Relaxed surfaces of NiZn2Ir4Mg (Pmn21)

Miller indices refer to the conventional cell with roughly a = 2.7 Å, b = 16.9 Å, c = 4.7 Å. A slab's termination, or an adsorbate's site, needn't be the most stable one. Unless it was free, the lattice is the bulk crystal's, which may come from another functional.

A (010) slab (8 Ir, 2 Mg, 2 Ni and 4 Zn atoms), relaxed in r2SCAN with the first 6 atoms held:
16
Lattice="2.7373 0 0 0 4.7311 0 0 0 29.1424" pbc="T T F"
Ir 0 3.165 13.1
Ir 1.369 0.764 13.162
Mg 1.369 2.394 15.312
Ir 0 4.707 15.354
Ir 1.369 0.841 17.487
Ir 0 3.206 17.596
Zn 1.369 2.345 7.19
Zn 0 4.714 7.177
Ni 1.369 0.761 9.081
Ni 0 3.136 9.104
Zn 1.369 2.33 10.994
Zn 0 4.729 10.988
Ir 1.369 2.329 19.738
Mg 0 0.033 19.759
Ir 0 3.204 21.845
Ir 1.369 0.852 21.941

A (010) slab (8 Ir, 2 Mg, 2 Ni and 4 Zn atoms), relaxed in r2SCAN with the first 6 atoms held:
16
Lattice="2.7373 0 0 0 4.7311 0 0 0 29.3678" pbc="T T F"
Mg 1.369 2.394 13.418
Ir 0 4.707 13.46
Ir 1.369 0.841 15.593
Ir 0 3.206 15.702
Ir 1.369 2.341 17.835
Mg 0 0.028 17.877
Ni 1.369 0.776 7.242
Ni 0 3.13 7.268
Zn 0 0.006 9.102
Zn 1.369 2.334 9.104
Ir 0 3.163 11.219
Ir 1.369 0.792 11.27
Ir 0 3.124 20.032
Ir 1.369 0.814 20.078
Zn 1.369 2.347 22.232
Zn 0 4.715 22.184

A (001) slab (24 Ir, 6 Mg, 6 Ni and 12 Zn atoms), relaxed in r2SCAN with the first 16 atoms held:
48
Lattice="2.7373 0 0 0 16.9251 0 0 0 27.0226" pbc="T T F"
Zn 1.369 1.902 11.933
Ir 1.369 6.276 11.901
Zn 1.369 15.006 11.891
Mg 1.369 10.692 11.953
Ir 0 4.083 12.689
Ir 0 12.904 12.725
Ni 0 16.9 12.697
Ir 0 8.408 12.766
Zn 0 1.919 14.257
Mg 0 6.233 14.319
Ir 0 10.65 14.267
Zn 0 15.023 14.298
Ni 1.369 0.025 15.063
Ir 1.369 4.021 15.09
Ir 1.369 8.517 15.132
Ir 1.369 12.842 15.055
Mg 1.369 10.659 7.173
Zn 1.369 14.971 7.243
Zn 1.369 1.91 7.322
Ir 1.369 6.268 7.331
Ir 0 4.093 7.971
Ir 0 8.382 8.033
Ir 0 12.88 8.011
Ni 0 16.896 8.117
Ir 0 10.655 9.517
Zn 0 1.896 9.607
Mg 0 6.242 9.621
Zn 0 15.005 9.616
Ir 1.369 4.012 10.326
Ir 1.369 12.839 10.314
Ni 1.369 0.007 10.382
Ir 1.369 8.53 10.386
Ir 1.369 6.241 16.612
Zn 1.369 14.923 16.74
Zn 1.369 1.962 16.815
Mg 1.369 10.64 16.809
Ni 0 16.919 17.092
Ir 0 4.143 17.411
Ir 0 8.278 17.477
Ir 0 12.86 17.477
Ni 1.369 16.285 18.949
Ir 0 10.337 19.181
Ir 1.369 3.395 19.449
Zn 0 1.229 19.602
Ir 1.369 12.496 19.639
Ir 1.369 8.163 19.689
Mg 0 5.788 19.773
Zn 0 14.625 20.04

A (111) slab (40 Ir, 10 Mg, 10 Ni and 20 Zn atoms), relaxed in r2SCAN with the first 28 atoms held:
80
Lattice="5.4659 0 0 1.3709 17.0901 0 0 0 25.9959" pbc="T T F"
Mg 2.757 6.171 11.178
Ir 5.445 6.217 11.158
Ir 4.08 12.829 11.286
Ir 1.377 12.888 11.312
Ir 2.712 10.548 11.765
Mg 5.49 10.587 11.797
Ni 1.354 16.848 11.853
Ni 4.086 16.897 11.86
Ir 2.739 3.763 12.428
Ir 5.442 3.826 12.418
Zn 2.739 14.877 12.387
Zn 5.436 14.864 12.364
Zn 1.332 1.574 12.896
Zn 4.101 1.555 12.914
Ir 5.508 8.104 13.056
Ir 2.775 8.212 13.071
Mg 1.386 5.843 13.525
Ir 4.074 5.888 13.505
Ir 2.709 12.501 13.633
Ir 5.472 12.559 13.659
Ir 1.341 10.22 14.111
Mg 4.119 10.258 14.143
Ni 5.449 16.519 14.199
Ni 2.716 16.569 14.206
Zn 1.368 14.549 14.733
Zn 4.065 14.535 14.71
Ir 1.369 3.434 14.774
Ir 4.071 3.498 14.765
Zn 5.46 15.119 7.597
Zn 2.743 15.153 7.574
Zn 4.09 2.073 7.742
Mg 4.073 6.604 7.685
Zn 1.353 2.112 7.841
Ni 2.731 0.048 7.882
Ni 5.45 0.052 7.894
Ir 5.436 4.32 7.906
Ir 2.759 4.298 7.953
Mg 1.342 10.949 8.249
Ir 2.74 8.699 8.551
Ir 5.445 8.726 8.556
Ir 1.269 6.461 8.743
Ir 2.694 13.1 9.055
Ir 5.471 13.077 9.1
Ir 3.986 10.86 9.358
Ni 1.365 0.095 9.81
Ni 4.069 0.113 9.824
Zn 1.349 15.196 9.951
Zn 4.083 15.152 9.974
Ir 4.127 4.138 10.066
Ir 1.365 4.172 10.147
Zn 2.714 1.975 10.496
Zn 5.464 1.957 10.532
Ir 1.404 8.393 10.725
Ir 4.139 8.554 10.761
Zn 2.735 1.247 15.193
Zn 5.431 1.266 15.187
Ir 4.132 7.766 15.403
Ir 1.397 7.866 15.427
Ir 2.683 5.55 15.837
Mg 5.399 5.506 15.869
Ir 1.359 12.2 15.992
Ir 4.107 12.268 16.07
Ir 5.391 9.881 16.413
Ni 4.122 16.233 16.431
Ni 1.315 16.272 16.439
Mg 2.651 9.91 16.48
Ir 2.742 3.166 17.06
Ir 5.459 3.158 17.135
Zn 2.71 14.309 17.119
Zn 5.464 14.263 17.203
Zn 1.355 0.954 17.494
Zn 4.071 0.973 17.549
Ir 2.763 7.469 17.725
Ir 5.489 7.5 17.722
Ir 1.247 5.249 18.039
Ir 5.555 11.708 18.239
Ir 2.681 11.748 18.27
Mg 3.991 5.137 18.538
Ir 4.017 9.559 18.631
Mg 1.296 9.42 19.189
